Relaxed structures from a DFT study of interstitial O near the interface of amorphous SiO2 on amorphous InGaZnO4

They can include metastable forms and reference structures, such as a clean host or a free molecule. Learned potentials proposed many of the starting structures, and made any amorphous part.

A periodic cell (Ga40In40O301Si70Zn40, charge -1, net moment 1 μB), relaxed in HSE06:
491
Lattice="11 11 0 -11 11 0 0 0 26.3236" pbc="T T T"
O -4.143 4.542 0.007
O -6.275 10.33 0.038
O 4.45 11.138 0.04
Si -1.721 10.068 0.085
Si 9.397 10.089 0.068
O -3.406 9.962 0.175
O 7.741 9.993 0.23
O 9.908 11.556 0.314
O 6.754 12.874 0.327
O -1.272 11.545 0.365
O -4.289 12.869 0.383
Zn 8.844 13.077 0.444
O 1.557 7.494 0.524
Zn -2.169 13.157 0.503
O 4.632 14.745 0.547
Zn 0.434 5.811 0.574
O 2.085 13.496 0.648
O -6.393 14.661 0.586
Zn 0.454 16.836 0.56
O 1.588 18.497 0.55
O 2.083 2.507 0.729
Ga -4.752 11.147 0.724
O -8.897 10.447 0.828
O 1.911 10.429 0.759
Ga 6.285 11.116 0.825
In 5.389 5.734 0.943
In -5.594 5.79 0.926
O -1.47 6.025 1.014
O 5.318 9.455 0.954
O 6.894 7.188 1.052
O -4.311 7.43 1.112
O -1.401 17.036 1.143
O -0.909 20.058 1.146
O -1.037 9.048 1.17
In -2.36 7.567 1.95
Ga 0.867 8.753 1.896
Zn 3.009 14.866 1.878
Ga 0.941 19.775 1.916
Zn 2.957 3.86 1.975
In -2.269 18.66 1.981
O -1.951 3.086 2.098
In 1.836 12.005 2.131
O -1.935 14.2 2.123
O 1.003 4.727 2.189
In -9.148 12.017 2.21
O 1.069 15.75 2.17
O -4.97 10.792 2.489
Zn 4.438 9.206 2.6
O 6.515 11.404 2.627
O 4.293 5.363 2.679
O 4.316 16.451 2.673
Ga -0.378 3.589 2.842
Zn -6.419 9.414 2.752
Ga -0.316 14.639 2.827
O 2.563 8.419 2.896
O -8.321 8.502 2.871
O -0.132 7.497 3.083
O -10.276 10.302 3.145
O 0.71 10.288 3.139
Zn 7.746 13.147 3.139
O -0.089 18.555 3.131
O 3.535 10.875 3.18
O -4.997 13.832 3.206
O 6.019 14.002 3.224
O 0.448 13.047 3.326
O 3.097 13.485 3.301
O 0.428 2.031 3.368
O -7.517 10.962 3.355
Zn -3.131 13.481 3.411
O -7.885 13.547 3.451
Zn 3.582 6.927 3.721
O -2.843 8.589 3.694
O 8.118 8.659 3.72
In 4.956 12.304 3.785
Ga -5.461 15.495 3.815
Ga 5.58 15.631 3.837
Zn 3.644 18.018 3.75
O -3.945 5.723 3.918
Zn 0.742 5.918 3.871
Zn -3.613 10.328 3.867
O -3.997 16.592 3.921
Zn 0.77 16.947 3.868
In -5.99 12.216 4.023
Ga 2.241 9.906 4.147
Zn 7.266 10.36 4.144
O 5.087 8.132 4.168
Ga -8.794 9.895 4.197
O -2.443 11.857 4.244
O -5.881 8.244 4.276
O -0.691 4.533 4.47
O 8.503 11.868 4.466
O -0.671 15.555 4.457
In -0.352 11.636 4.646
In -0.385 0.648 4.704
Zn 6.814 7.383 4.806
In -1.057 8.218 4.811
In -1.083 19.226 4.847
O 2.358 6.12 4.939
Zn -4.169 7.452 4.905
O 2.367 17.207 4.933
Ga 2.539 13.26 5.068
Ga -8.461 13.232 5.179
O -4.857 10.915 5.281
O 5.686 10.871 5.337
O 1.834 11.562 5.326
In -2.603 4.961 5.356
O -9.253 11.583 5.413
In -2.595 15.955 5.375
O -6.248 15.602 5.476
O 4.792 15.795 5.496
O -3.718 14.188 5.62
O -8.366 9.046 5.736
O 2.666 9.024 5.7
O 4.334 13.13 5.682
O -0.374 9.87 5.75
O 7.229 14.282 5.79
O -2.444 17.968 5.816
O -0.322 20.854 5.761
O -2.397 6.981 5.874
Zn 4.839 9.08 5.94
O -6.755 12.914 5.916
Zn -5.982 9.335 5.982
O 0.18 7.05 6.109
O 1.855 14.62 6.099
O 0.154 18.043 6.138
O 1.865 3.586 6.272
Zn -0.119 3.734 6.328
Ga 3.134 4.998 6.291
O -0.866 12.891 6.285
Zn -0.111 14.692 6.283
Ga 3.121 16.029 6.269
O -0.792 1.922 6.362
In -3.068 12.286 6.355
Ga 1.872 7.558 6.525
In 8.055 12.468 6.513
Ga 1.861 18.563 6.515
Ga -5.362 14.537 6.756
Ga 5.588 14.598 6.762
O 6.187 7.899 6.911
Ga 4.704 11.769 6.943
O -4.764 7.994 6.961
O 8.152 10.469 7.163
O -1.555 4.824 7.288
In -9.044 10.511 7.268
In 2.039 10.52 7.272
O -1.539 15.801 7.279
O 2.996 6.414 7.438
O -2.78 10.534 7.41
Ga -1.016 6.66 7.499
O 2.943 17.41 7.451
Ga -0.996 17.643 7.546
Zn -0.912 9.867 7.628
O 4.281 10.084 7.59
O -6.766 10.168 7.582
Ga -6.514 11.987 7.642
O -4.882 12.841 7.622
Zn -0.998 20.877 7.595
O 6.075 12.753 7.673
O -4.408 15.911 7.703
O -4.483 4.95 7.813
Ga 7.483 8.873 7.781
Ga -3.453 8.891 7.873
O 2.988 12.271 7.85
O -7.005 14.915 7.921
O 3.959 14.946 7.864
O 1.598 8.65 8.182
O -8.27 12.278 8.187
O -1.825 19.16 8.232
O 1.574 19.65 8.214
O -1.767 8.176 8.281
Zn -0.615 12.696 8.307
Zn -0.584 1.729 8.411
Zn 5.714 6.628 8.402
Zn -5.287 6.676 8.419
O -2.505 13.229 8.426
Ga 2.495 13.897 8.443
Ga 2.413 3.04 8.49
O -10.722 11.007 8.476
O 0.374 11.044 8.462
O 8.533 13.292 8.457
Ga -3.067 4.04 8.623
Ga -3.019 15.024 8.592
O 0.648 14.243 8.691
O 0.597 3.303 8.787
O 0.353 6.2 8.783
O 0.342 17.182 8.823
In 2.296 6.973 9.402
Ga -4.208 12.489 9.407
In 2.294 17.968 9.403
O -6.647 7.642 9.518
O 4.362 7.64 9.515
O 6.835 9.198 9.486
Ga 6.529 12.462 9.505
O -4.155 9.157 9.573
Ga -0.169 15.642 9.639
Ga -0.224 4.722 9.662
In -6.261 9.627 9.701
In 4.704 9.635 9.689
O -5.982 11.72 9.696
Zn -6.155 15.088 9.84
Zn 4.808 15.136 9.774
O -4.361 14.305 9.938
O 6.568 14.293 9.95
O -2.013 15.842 9.925
O -2.059 4.878 9.95
Zn 0.94 9.641 10.014
Zn 0.916 20.626 9.992
O 4.986 11.618 10.088
O 3.137 13.945 10.233
O -7.856 14.014 10.28
O -4.675 17.147 10.438
O -4.677 6.183 10.478
O 3.509 5.559 10.571
O 3.513 16.54 10.569
In 8.316 9.742 10.804
O -8.14 10.117 10.762
O 2.787 10.099 10.793
O -0.686 10.342 10.847
O -3.325 11.721 10.818
O 7.692 11.766 10.753
In -2.647 9.689 10.879
O 10.3 10.322 10.867
In -7.819 12.113 11.024
O 1.387 7.954 11.098
In 3.205 12.085 11.135
O 1.405 18.977 11.106
Ga -3.05 5.843 11.241
Ga -3.034 16.802 11.205
O 0.541 4.964 11.331
Ga -6.21 6.723 11.343
Ga 4.799 6.733 11.317
O 0.568 15.925 11.315
O -1.196 2.475 11.449
O -1.193 13.472 11.448
Zn 2.38 4.29 11.529
Zn 2.397 15.228 11.502
O -1.991 7.267 11.682
O -1.972 18.213 11.661
In -3.225 13.639 11.807
In 7.771 13.655 11.776
Ga -0.386 0.864 11.862
Ga -0.371 11.869 11.868
O 1.31 1.551 12.01
O -6.248 8.471 12.088
O 4.752 8.463 12.087
O 1.321 12.573 12.053
In 0.145 17.868 12.338
In 0.142 6.883 12.364
O -5.238 13.48 12.361
O 5.776 13.472 12.418
Zn -0.413 3.813 12.621
O -3.366 4.613 12.577
Zn -0.395 14.804 12.622
O -3.371 15.608 12.568
In -8.294 8.891 12.736
In 2.706 8.885 12.736
O 7.566 9.48 12.715
O -3.422 9.478 12.789
O 4.595 5.695 13.076
O -7.353 12.136 13.093
O 4.599 16.688 13.082
O 3.653 12.127 13.193
O 2.215 6.84 13.4
O -1.04 11.011 13.424
O 9.959 11.013 13.43
O 2.497 15.142 13.448
O 2.218 17.829 13.385
O 2.485 4.162 13.464
Zn -2.475 7.907 13.527
Ga -5.231 9.191 13.537
Ga 5.777 9.188 13.526
Zn -2.475 18.917 13.46
Si -5.839 12.536 13.56
Si 5.181 12.524 13.62
O -0.751 5.468 13.655
O -0.585 8.354 13.72
O -5.039 11.123 13.691
O 5.983 11.109 13.731
Zn -3.06 11.185 13.735
Zn 7.951 11.181 13.689
O -0.734 16.462 13.65
O -0.586 19.351 13.692
O -9.613 10.085 13.786
O 1.39 10.083 13.788
Si 3.151 5.61 13.904
In -4.997 15.227 13.893
In 6.012 15.208 13.902
Si 3.148 16.597 13.893
In 1.942 2.06 14.005
O -2.733 13.076 14.008
O 8.272 13.072 13.989
In 1.94 13.071 14.057
O -0.104 2.669 14.16
Si -0.144 9.842 14.168
O -0.109 13.671 14.172
Si -0.149 20.833 14.162
O -4.289 7.787 14.43
O 6.751 7.811 14.419
O -6.889 9.218 14.534
O 4.132 9.198 14.542
O -5.822 13.547 14.791
O 5.207 13.537 14.846
Si -1.502 2.513 14.974
Si -1.504 13.526 14.987
Si -1.221 5.418 15.198
Si -1.209 16.428 15.193
O -2.313 6.612 15.44
O -2.293 17.621 15.447
O -1.886 3.989 15.542
O -4.632 5.324 15.52
O 3.453 5.636 15.492
O -1.884 15.003 15.545
O -4.621 16.348 15.502
O 3.436 16.611 15.484
Si -3.955 6.734 15.637
Si -3.931 17.753 15.63
O -0.641 9.992 15.719
O -0.647 20.973 15.714
O -8.841 13.004 15.973
O 2.104 12.994 16.03
O 0.07 5.652 16.123
Si -6.915 9.693 16.095
Si 4.104 9.675 16.103
O 0.085 16.654 16.116
O -1.255 1.501 16.205
O -1.256 12.517 16.22
O -5.606 10.614 16.309
O 5.413 10.586 16.346
O -8.229 10.508 16.531
O 2.786 10.498 16.506
O -3.095 10.768 16.512
O 7.916 10.744 16.567
Si -1.486 10.983 16.669
Si 9.522 10.971 16.672
Si 3.628 5.13 17.023
Si 3.617 16.11 17.016
O -4.307 7.397 17.063
O 6.701 7.412 17.057
O 4.26 8.444 17.123
O -6.738 8.455 17.101
Si -8.494 11.999 17.148
O -6.593 14.739 17.077
O 4.404 14.725 17.084
Si 2.502 11.963 17.167
Si -4.478 11.195 17.281
Si 6.533 11.175 17.323
O -4.668 12.793 17.446
O 6.337 12.775 17.461
O 2.128 5.001 17.644
Si 0.595 5.505 17.627
O 2.123 15.97 17.644
Si 0.603 16.513 17.623
Si -5.705 7.493 17.877
Si 5.315 7.497 17.891
O 4.515 6.104 17.972
O -7.187 12.418 18.025
O 3.813 12.397 18.027
Si -6.025 13.538 17.964
Si 4.974 13.517 17.961
O 4.488 17.107 17.953
O -1.046 10.721 18.189
O 9.992 10.728 18.187
O -9.695 11.943 18.221
O 0.506 6.985 18.282
O 1.325 11.828 18.261
O 0.558 18.007 18.256
O -0.373 4.51 18.462
O -0.388 15.548 18.467
O -4.531 10.533 18.756
O 6.469 10.541 18.814
Si -0.039 0.701 19.043
Si -0.051 11.67 19.048
O -0.861 13.052 19.203
O -0.898 2.049 19.269
O -5.25 8.07 19.328
O 5.775 8.07 19.346
O -5.667 14.118 19.438
O 5.327 14.095 19.436
O 2.531 8.095 19.588
O 2.584 19.12 19.587
Si -0.635 3.557 19.738
Si 1.082 7.385 19.721
Si -0.667 14.556 19.71
Si 1.14 18.395 19.697
Si -5.136 9.591 19.91
Si 5.853 9.587 19.957
O -6.664 9.949 20.327
O 4.304 9.914 20.321
O 3.129 4.135 20.453
O 0.105 8.42 20.484
O -10.683 11.044 20.462
O 0.242 11.044 20.498
O 3.081 14.99 20.477
O 1.333 17.038 20.535
O 0.156 19.411 20.478
O -1.884 4.084 20.64
O 1.247 6.046 20.598
O -1.969 15.001 20.57
O 0.679 3.51 20.668
O 0.6 14.544 20.7
Si 4.667 14.841 20.684
Si -6.305 14.875 20.694
Si 3.279 8.793 20.848
O 5.339 5.345 20.939
Si -7.684 8.821 20.855
O 5.224 16.354 20.866
Si 1.748 4.61 21.109
Si 1.732 15.592 21.097
O -4.287 9.747 21.264
Si 0.573 9.72 21.341
O 6.646 9.755 21.345
Si 0.607 20.725 21.324
O 3.967 7.603 21.713
O -6.977 7.651 21.734
O -8.827 9.568 21.713
O 2.143 9.558 21.704
O -6.116 13.972 22.02
O 4.945 13.998 22.026
Si -6.021 6.397 22.071
Si 4.981 6.409 22.105
Si -2.192 3.962 22.223
Si -2.287 14.988 22.154
O -4.565 6.952 22.437
O 6.367 7.087 22.52
O -3.541 14.037 22.491
O 7.529 14.027 22.492
O 1.878 4.728 22.706
O -0.194 9.794 22.738
O 1.856 15.782 22.689
O -2.586 16.484 22.677
O -0.19 20.825 22.698
O -2.144 8.04 22.816
Si -4.261 10.351 22.782
O -4.954 11.809 22.845
O -2.146 19.078 22.783
O -2.479 5.416 22.912
Si 6.735 10.374 22.862
O 6.062 11.842 22.902
O -0.849 3.448 22.956
Si -4.949 13.406 22.977
Si 6.102 13.439 22.995
O -0.963 14.539 22.959
O -2.682 10.604 23.093
O 8.328 10.625 23.111
Si -3.172 17.897 23.142
Si -3.164 6.859 23.188
O 4.329 5.547 23.335
O 4.324 16.56 23.319
Si -1.599 9.457 23.406
Si 9.419 9.477 23.392
Si 2.874 5.091 23.912
O -4.907 9.36 23.857
Si 2.876 16.071 23.89
O 6.12 9.44 24.006
Si -0.45 3.484 24.527
O -5.284 13.829 24.506
O 5.77 13.942 24.495
Si -0.579 14.611 24.526
O 2.334 6.412 24.695
O 2.892 14.689 24.747
O 0.709 2.393 24.788
O 2.912 3.742 24.828
O -3.413 6.878 24.799
O 0.563 13.521 24.799
O 2.356 17.345 24.76
O -3.344 17.868 24.762
O 2.572 11.895 24.926
O -1.359 9.374 24.99
O -1.293 20.369 24.967
O -0.133 4.964 25.149
O -8.181 9.095 25.089
O -8.062 11.941 25.131
O -0.242 16.09 25.133
O 2.959 9.107 25.172
O -1.891 3.209 25.255
O -1.976 14.306 25.314
Si 2.198 2.39 25.436
Si 2.073 13.398 25.35
In -4.784 8.42 25.631
In -2.321 5.263 25.674
Si 2.79 7.574 25.744
In 6.35 8.384 25.718
Si 2.765 18.587 25.724
In -2.377 16.355 25.845
Si -7.869 10.494 25.899
Si 2.969 10.6 25.857
Si -5.104 14.162 26.075
Si 5.946 14.189 26.084
O 4.306 7.145 26.2
O -6.675 7.286 26.179
O -4.204 15.512 26.286

A periodic cell (Ga40In40O301Si70Zn40, charge -2), relaxed in HSE06:
491
Lattice="11 11 0 -11 11 0 0 0 26.3236" pbc="T T T"
O 7.692 9.944 0.019
O -6.297 10.314 0.044
O -4.164 15.548 0.021
O -3.406 9.966 0.174
O 4.47 10.004 0.187
Si -1.721 10.137 0.15
O 5.706 12.713 0.288
O -4.237 4.307 0.35
O -4.348 12.892 0.403
O 4.358 15.06 0.363
Zn -1.586 1.863 0.544
O 1.51 7.433 0.529
O -6.406 14.763 0.539
O 1.566 18.481 0.543
Zn 0.4 5.794 0.588
O -1.334 11.603 0.55
Zn -2.242 13.217 0.607
Zn 0.384 16.846 0.565
O 2.112 2.467 0.697
Ga -4.771 11.144 0.707
O 2.096 13.431 0.652
O 1.866 10.333 0.776
O -8.902 10.396 0.831
In 5.366 5.829 0.885
Ga 6.709 11.348 0.912
In -5.62 5.831 0.987
O -1.519 17.136 0.952
O -1.469 6.108 1.087
O 6.587 7.507 1.067
O -0.958 20.099 1.104
O -4.366 7.484 1.18
O -1.038 9.081 1.194
O 8.187 11.96 1.702
In -2.433 18.738 1.769
O -1.681 3.393 1.868
Zn 3.013 3.886 1.939
In -2.399 7.647 1.929
Ga 0.91 8.784 1.857
Zn 2.957 14.894 1.865
Ga 0.947 19.788 1.868
In 1.821 12.006 2.142
O 1.034 15.759 2.143
O 1.159 4.791 2.194
Zn 4.382 9.539 2.208
In -9.076 12.004 2.209
O -1.961 14.281 2.188
O 5.955 10.68 2.458
O -4.951 10.79 2.481
O 4.334 5.447 2.662
Zn -6.378 9.393 2.737
O 4.371 16.423 2.75
Ga -0.204 3.672 2.849
O -8.238 8.484 2.847
O 2.718 8.509 2.787
Ga -0.317 14.652 2.856
Zn 7.984 13.388 2.955
O 0 7.548 3.102
O -10.241 10.289 3.125
O 0.025 18.549 3.072
O 0.708 10.286 3.155
O 3.423 11.019 3.227
O -5.004 13.863 3.194
O 6.121 13.87 3.238
O 0.445 2.023 3.291
O 0.453 13.066 3.332
O 3.139 13.601 3.329
O -7.484 10.958 3.359
O -7.868 13.554 3.42
Zn -3.138 13.554 3.496
O 8.201 8.665 3.573
Zn 3.732 7.089 3.74
O -2.826 8.594 3.708
Zn 7.462 10.463 3.743
Ga -5.443 15.549 3.775
Ga 5.615 15.51 3.848
Zn 0.83 16.959 3.843
Zn 3.703 18.006 3.776
O -3.937 5.652 3.934
Zn 0.875 5.983 3.86
Zn -3.579 10.345 3.858
In 5.054 12.199 3.866
O -3.962 16.623 3.867
In -5.959 12.226 4.007
Ga 2.259 9.881 4.112
Ga -8.76 9.854 4.152
O -2.44 11.887 4.244
O -5.834 8.246 4.301
O 5.162 8.245 4.287
O 8.575 11.985 4.344
O -0.578 4.564 4.487
O -0.637 15.592 4.475
In -0.355 11.646 4.65
In -0.369 0.692 4.689
Zn 6.863 7.467 4.695
In -1.043 19.228 4.723
In -1.011 8.207 4.791
O 2.465 6.217 4.934
Zn -4.135 7.412 4.9
O 2.405 17.194 4.944
Ga 2.529 13.258 5.035
Ga -8.434 13.242 5.16
In -2.523 4.938 5.326
O -4.817 10.939 5.278
O 6.185 10.991 5.251
O -9.259 11.61 5.399
O 1.736 11.611 5.363
O -6.22 15.606 5.449
In -2.582 16.027 5.352
O 4.786 15.664 5.497
O -3.675 14.227 5.595
O -8.38 9.054 5.723
O 2.581 9.073 5.689
O 4.232 12.914 5.733
O -2.447 18.046 5.747
O -0.425 20.88 5.71
O -2.358 6.957 5.844
O -0.501 9.896 5.761
O 7.268 14.318 5.81
Zn 5.147 9.348 5.906
O -6.74 12.911 5.892
Zn -5.926 9.354 5.975
O 0.216 7.063 6.126
O 0.166 18.08 6.108
O 1.9 3.613 6.243
O 1.863 14.595 6.164
O -0.851 1.941 6.346
Ga 3.174 5.031 6.269
In -3.059 12.299 6.348
In 7.872 12.339 6.332
O -0.887 12.919 6.292
Zn -0.118 14.713 6.278
Ga 3.134 16.001 6.275
Zn -0.092 3.715 6.355
Ga 1.923 7.567 6.51
Ga 1.882 18.556 6.504
Ga -5.334 14.569 6.735
Ga 5.672 14.659 6.817
O -4.743 8 6.968
O 6.227 8.001 7.019
In -9.019 10.53 7.243
In 1.977 10.532 7.213
O -1.542 4.827 7.311
O -1.545 15.86 7.266
Ga 4.484 12.005 7.35
O 3 6.408 7.458
Ga -0.999 6.673 7.493
O 4.29 10.194 7.498
O -2.838 10.599 7.523
O 8.165 10.586 7.45
O 2.954 17.398 7.451
Ga -0.968 17.686 7.523
Zn -0.964 9.89 7.639
O -6.742 10.189 7.556
Ga -6.491 12.013 7.623
O -4.863 12.879 7.593
Zn -0.977 20.9 7.566
O 6.039 12.891 7.652
O -4.408 15.945 7.697
O -4.459 5.004 7.848
Ga -3.463 8.912 7.893
Ga 7.534 8.913 7.877
O -6.989 14.92 7.9
O 3.963 14.929 7.889
O 2.804 12.28 8.104
O 1.632 8.678 8.195
O -8.247 12.294 8.174
O -1.775 19.182 8.246
O 1.604 19.666 8.2
Zn -0.666 1.703 8.334
O -1.78 8.182 8.27
Zn -0.62 12.715 8.305
Zn 5.725 6.686 8.399
O -2.499 13.274 8.436
Ga 2.408 3.056 8.452
Zn -5.263 6.714 8.458
O -10.693 11.027 8.451
O 0.334 11.045 8.451
O 8.444 13.257 8.453
Ga 2.421 14.009 8.474
Ga -3.023 4.061 8.602
Ga -3.019 15.067 8.584
O 0.579 3.304 8.739
O 0.593 14.294 8.722
O 0.35 6.227 8.802
O 0.357 17.214 8.816
In 2.297 7.001 9.401
Ga -4.173 12.506 9.377
Ga 6.73 12.508 9.427
In 2.306 17.996 9.398
O -6.644 7.673 9.521
O 4.357 7.681 9.525
O -4.162 9.132 9.6
O 6.851 9.156 9.591
In 4.741 9.67 9.624
Ga -0.21 4.725 9.65
In -6.256 9.658 9.683
O -5.957 11.744 9.666
Ga -0.195 15.703 9.654
Zn -6.153 15.12 9.803
Zn 4.832 15.128 9.803
O 5.038 11.698 9.851
O -4.361 14.322 9.929
O -2.031 15.888 9.929
O -2.044 4.889 9.959
Zn 0.966 9.675 9.984
O 6.608 14.328 9.967
Zn 0.923 20.653 9.961
O -7.864 14.041 10.252
O 3.133 14.017 10.258
O -4.689 17.155 10.436
O -4.679 6.204 10.501
O 3.509 5.585 10.564
O 3.513 16.577 10.579
O -8.129 10.145 10.744
O 2.849 10.132 10.761
O -0.676 10.344 10.842
O -3.316 11.734 10.813
O 7.691 11.77 10.832
In -2.639 9.697 10.87
In 8.339 9.749 10.859
O 10.315 10.347 10.851
In -7.821 12.142 10.992
In 3.241 12.121 11.04
O 1.402 8.001 11.109
O 1.405 19.008 11.105
Ga -3.045 5.853 11.242
Ga -3.052 16.835 11.213
O 0.551 4.982 11.323
Ga 4.793 6.764 11.309
O 0.557 15.964 11.324
O -1.202 2.511 11.447
Ga -6.214 6.748 11.354
O -1.198 13.496 11.445
Zn 2.39 4.308 11.518
Zn 2.395 15.283 11.528
O -1.986 7.281 11.679
O -1.986 18.24 11.681
Ga -0.391 0.898 11.836
Ga -0.373 11.886 11.842
In -3.232 13.668 11.783
In 7.763 13.691 11.791
O 1.309 1.579 11.991
O 1.325 12.573 12.008
O -6.259 8.489 12.1
O 4.752 8.469 12.114
In 0.143 17.895 12.339
In 0.149 6.905 12.351
O -5.237 13.488 12.361
O 5.759 13.506 12.403
Zn -0.401 3.835 12.618
O -3.375 4.645 12.598
Zn -0.397 14.822 12.622
O -3.381 15.629 12.569
In -8.302 8.918 12.726
In 2.711 8.916 12.723
O -3.431 9.486 12.778
O 7.575 9.483 12.77
O 4.587 5.7 13.075
O -7.358 12.142 13.067
O 3.648 12.14 13.121
O 4.58 16.706 13.098
O 2.211 6.855 13.4
O -1.042 11.031 13.406
O 9.957 11.041 13.404
O 2.202 17.852 13.392
O 2.476 4.17 13.455
Zn -2.475 7.921 13.521
Ga -5.238 9.201 13.544
Ga 5.771 9.199 13.543
O 2.475 15.164 13.467
Zn -2.475 18.915 13.502
O -0.754 5.491 13.648
Si -5.85 12.543 13.551
Si 5.162 12.541 13.589
O -0.584 8.374 13.711
O -5.051 11.13 13.698
O 5.965 11.128 13.699
Zn -3.068 11.204 13.678
Zn 7.938 11.211 13.67
O -0.738 16.479 13.653
O -0.583 19.376 13.686
O -9.616 10.118 13.78
O 1.389 10.111 13.785
Si 3.143 5.619 13.898
In -5.011 15.234 13.885
In 5.989 15.224 13.904
Si 3.128 16.619 13.908
In 1.937 2.062 13.987
In 1.931 13.048 14.014
O -2.748 13.083 13.986
O 8.262 13.09 13.995
Si -0.156 20.865 14.142
O -0.108 2.684 14.159
Si -0.148 9.864 14.154
O -0.118 13.671 14.164
O -4.285 7.805 14.436
O 6.729 7.815 14.45
O -6.9 9.214 14.541
O 4.112 9.226 14.547
O 5.173 13.543 14.825
O -5.852 13.556 14.781
Si -1.506 2.528 14.972
Si -1.521 13.525 14.969
Si -1.224 5.432 15.19
Si -1.221 16.423 15.19
O -2.314 6.624 15.448
O -2.3 17.624 15.446
O -1.892 4.004 15.536
O -4.638 5.337 15.519
O 3.447 5.632 15.487
O -1.908 15.002 15.525
O -4.623 16.339 15.506
O 3.413 16.645 15.5
Si -3.958 6.745 15.64
Si -3.942 17.746 15.643
O -0.652 10.01 15.705
O -0.671 20.995 15.69
O -8.859 12.986 15.958
O 2.101 12.976 15.991
O 0.073 5.646 16.111
Si -6.93 9.677 16.103
Si 4.088 9.7 16.105
O 0.069 16.615 16.126
O -1.263 1.517 16.206
O -1.296 12.521 16.211
O -5.617 10.587 16.323
O 5.383 10.641 16.312
O -8.246 10.493 16.533
O 2.763 10.495 16.549
O -3.109 10.737 16.545
O 7.895 10.772 16.555
Si -1.505 10.986 16.662
Si 9.504 10.984 16.66
Si 3.624 5.125 17.017
Si 3.604 16.116 17.021
O -4.323 7.401 17.068
O 6.706 7.387 17.082
O -6.763 8.44 17.112
O 4.287 8.471 17.119
Si -8.512 11.987 17.137
O -6.578 14.745 17.087
O 4.397 14.736 17.059
Si 2.479 11.981 17.166
Si -4.493 11.171 17.298
Si 6.506 11.207 17.298
O -4.675 12.773 17.427
O 6.318 12.805 17.462
O 2.125 4.966 17.631
Si 0.591 5.472 17.615
Si 0.59 16.473 17.631
O 2.114 15.942 17.654
Si -5.719 7.487 17.887
Si 5.31 7.503 17.898
O 4.487 6.122 17.964
O -7.201 12.411 18.004
O 3.787 12.427 18.029
Si -6.029 13.518 17.95
Si 4.953 13.542 17.963
O 4.478 17.098 17.972
O -1.052 10.73 18.178
O 9.982 10.703 18.166
O -9.711 11.933 18.216
O 0.548 17.97 18.25
O 0.505 6.947 18.281
O 1.291 11.896 18.259
O -0.382 4.472 18.436
O -0.391 15.504 18.485
O -4.579 10.538 18.787
O 6.417 10.551 18.772
Si -0.056 0.677 19.034
Si -0.071 11.67 19.059
O -0.939 2.013 19.237
O -5.263 8.063 19.338
O -0.905 13.033 19.288
O 5.759 8.085 19.353
O -5.658 14.058 19.436
O 5.299 14.137 19.43
O 2.523 8.079 19.582
O 2.571 19.044 19.619
Si -0.675 3.52 19.708
Si 1.097 7.326 19.718
Si 1.104 18.363 19.698
Si -0.649 14.543 19.758
Si -5.176 9.58 19.936
Si 5.817 9.616 19.935
O 4.267 9.918 20.314
O 3.078 3.926 20.433
O -6.712 9.905 20.354
O 0.114 19.411 20.417
O 0.101 8.326 20.503
O -10.695 11.03 20.458
O 0.23 10.972 20.472
O 3.118 15.113 20.532
O -1.91 4.055 20.61
O 1.321 5.967 20.551
O 1.226 17.021 20.571
O 0.619 3.453 20.657
O 0.662 14.492 20.691
Si -6.342 14.797 20.677
Si 4.697 14.867 20.717
O -1.9 15.063 20.664
Si 3.257 8.785 20.847
O 5.184 5.316 20.86
Si -7.713 8.76 20.889
O 5.333 16.345 20.948
Si 1.733 4.508 21.08
Si 1.72 15.603 21.135
O -4.339 9.735 21.298
Si 0.54 9.655 21.333
O 6.63 9.867 21.294
Si 0.563 20.693 21.308
O 3.953 7.606 21.716
O -8.881 9.5 21.726
O 2.111 9.53 21.704
O -6.983 7.605 21.768
O 4.942 13.948 22.016
O -6.079 13.96 22.03
Si 4.919 6.364 22.06
Si -2.214 3.961 22.2
Si -6.017 6.364 22.155
Si -2.237 14.91 22.239
O 6.369 6.937 22.395
O -3.496 13.936 22.461
O 7.523 14.005 22.451
O 1.862 4.641 22.673
O -4.622 6.953 22.665
O -0.249 9.728 22.71
O 1.787 15.782 22.728
O -2.204 18.927 22.661
O -0.28 20.748 22.655
O -2.509 5.422 22.813
Si -4.286 10.332 22.82
Si 6.672 10.377 22.852
O -4.983 11.79 22.913
O -0.893 3.45 22.974
O 6.09 11.875 23.048
Si -4.923 13.389 22.995
Si 6.108 13.48 23.032
O -0.91 14.398 22.997
O -2.589 16.337 22.951
O -2.207 8.003 23.076
O -2.705 10.584 23.099
O 8.26 10.466 23.189
Si -3.247 17.815 23.168
O 4.283 5.525 23.313
O 4.268 16.477 23.327
Si -1.647 20.296 23.342
Si -3.189 6.76 23.368
Si -1.618 9.459 23.475
O 5.911 9.36 23.819
Si 2.857 4.976 23.884
O -4.929 9.365 23.914
Si 2.844 15.964 23.924
O -5.216 13.904 24.504
O 5.828 14.158 24.475
Si -0.527 3.419 24.552
Si -0.53 14.426 24.576
O 2.865 14.495 24.635
O 2.958 3.607 24.748
O 2.244 6.217 24.734
O 0.694 2.382 24.767
O 0.588 13.287 24.827
O -3.496 17.892 24.767
O 2.369 17.216 24.855
O -1.365 19.992 24.893
O -3.449 6.64 24.972
O 2.626 8.96 25.003
O -1.279 9.556 25.035
O -8.202 9.034 25.075
O 2.801 11.748 25.094
O -8.104 11.86 25.098
O -0.177 15.907 25.171
O -1.931 3.015 25.3
O -0.256 4.865 25.262
O -1.974 14.197 25.31
Si 2.18 2.317 25.401
Si 2.122 13.227 25.367
In -4.778 8.367 25.642
In -2.363 16.311 25.629
Si 2.658 7.473 25.676
In 6.049 8.582 25.662
Si 2.759 18.531 25.735
Si 2.97 10.307 25.883
Si -7.889 10.432 25.887
O 10.12 11.35 26.017
In -2.387 4.941 26.06
O 4.217 7.192 26.108
Si -5.095 14.219 26.087
Si 5.645 14.213 26.095
O -6.676 7.301 26.192
Si 9.403 9.967 26.184
